Relaxed crystal structures

Ce2MgB6C3 (P6/mmm), relaxed in r2SCAN:
{"group": "P6/mmm", "cell": {"a": 6.537, "c": 3.533}, "sites": [["Ce", "2c", "1/3", "2/3", 0], ["Mg", "1a", 0, 0, 0], ["B", "6k", 0.2714, 0, 0.5], ["C", "3g", 0.5, 0, 0.5]]}

CePt2B2C (I4/mmm), relaxed in r2SCAN:
{"group": "I4/mmm", "cell": {"a": 3.834, "c": 10.782}, "sites": [["Ce", "2a", 0, 0, 0], ["Pt", "4d", 0, 0.5, 0.25], ["B", "4e", 0, 0, 0.3624], ["C", "2b", 0, 0, 0.5]]}

CeAl3C3 (P63/mmc), relaxed in r2SCAN:
{"group": "P6_3/mmc", "cell": {"a": 3.429, "c": 17.657}, "sites": [["Ce", "2a", 0, 0, 0], ["Al", "4f", "1/3", "2/3", 0.1366], ["Al", "2d", "1/3", "2/3", 0.75], ["C", "4f", "1/3", "2/3", 0.5983], ["C", "2c", "1/3", "2/3", 0.25]]}

CeAl2C2 (P-3m1), relaxed in r2SCAN:
{"group": "P-3m1", "cell": {"a": 3.458, "c": 6.449}, "sites": [["Ce", "1a", 0, 0, 0], ["Al", "2d", "1/3", "2/3", 0.6335], ["C", "2d", "1/3", "2/3", 0.2995]]}

CeMgAl4C4 (P-3m1), relaxed in r2SCAN:
{"group": "P-3m1", "cell": {"a": 3.41, "c": 12.214}, "sites": [["Ce", "1a", 0, 0, 0], ["Mg", "1b", 0, 0, 0.5], ["Al", "2d", "1/3", "2/3", 0.3348], ["Al", "2d", "1/3", "2/3", 0.8067], ["C", "2d", "1/3", "2/3", 0.1582], ["C", "2d", "1/3", "2/3", 0.6275]]}

CeMgAl4C4 (P-3m1), relaxed in r2SCAN:
{"group": "P-3m1", "cell": {"a": 3.407, "c": 24.459}, "sites": [["Ce", "2c", 0, 0, 0.1324], ["Mg", "2c", 0, 0, 0.3822], ["Al", "2d", "1/3", "2/3", 0.0356], ["Al", "2d", "1/3", "2/3", 0.2997], ["Al", "2d", "1/3", "2/3", 0.5351], ["Al", "2d", "1/3", "2/3", 0.771], ["C", "2d", "1/3", "2/3", 0.2115], ["C", "2d", "1/3", "2/3", 0.4461], ["C", "2d", "1/3", "2/3", 0.6815], ["C", "2d", "1/3", "2/3", 0.9467]]}

Ce2Mg3Al7C8 (P3m1), relaxed in r2SCAN:
{"group": "P3m1", "cell": {"a": 3.43, "c": 24.884}, "sites": [["Ce", "1a", 0, 0, 0], ["Ce", "1a", 0, 0, 0.2742], ["Mg", "1a", 0, 0, 0.5198], ["Mg", "1a", 0, 0, 0.7508], ["Mg", "1c", "2/3", "1/3", 0.0971], ["Al", "1b", "1/3", "2/3", 0.1794], ["Al", "1c", "2/3", "1/3", 0.3695], ["Al", "1b", "1/3", "2/3", 0.4387], ["Al", "1c", "2/3", "1/3", 0.6007], ["Al", "1b", "1/3", "2/3", 0.6695], ["Al", "1c", "2/3", "1/3", 0.8316], ["Al", "1b", "1/3", "2/3", 0.9006], ["C", "1b", "1/3", "2/3", 0.0579], ["C", "1c", "2/3", "1/3", 0.1913], ["C", "1b", "1/3", "2/3", 0.3521], ["C", "1c", "2/3", "1/3", 0.4568], ["C", "1b", "1/3", "2/3", 0.5821], ["C", "1c", "2/3", "1/3", 0.6875], ["C", "1b", "1/3", "2/3", 0.8128], ["C", "1c", "2/3", "1/3", 0.9179]]}

Ce2Mg2Al6C7 (R-3m), relaxed in r2SCAN:
{"group": "R-3m", "cell": {"a": 3.428, "c": 63.509}, "sites": [["Ce", "6c", 0, 0, 0.3571], ["Mg", "6c", 0, 0, 0.4547], ["Al", "6c", 0, 0, 0.0626], ["Al", "6c", 0, 0, 0.2437], ["Al", "6c", 0, 0, 0.1532], ["C", "3a", 0, 0, 0], ["C", "6c", 0, 0, 0.2776], ["C", "6c", 0, 0, 0.0969], ["C", "6c", 0, 0, 0.1873]]}

CeMg3Al3C3 (R-3m), relaxed in r2SCAN:
{"group": "R-3m", "cell": {"a": 3.392, "c": 94.142}, "sites": [["Ce", "6c", 0, 0, 0.0345], ["Mg", "6c", 0, 0, 0.0997], ["Mg", "6c", 0, 0, 0.2067], ["Mg", "6c", 0, 0, 0.1532], ["Al", "6c", 0, 0, 0.324], ["Al", "6c", 0, 0, 0.393], ["Al", "6c", 0, 0, 0.2551], ["C", "6c", 0, 0, 0.3472], ["C", "6c", 0, 0, 0.278], ["C", "6c", 0, 0, 0.4165]]}
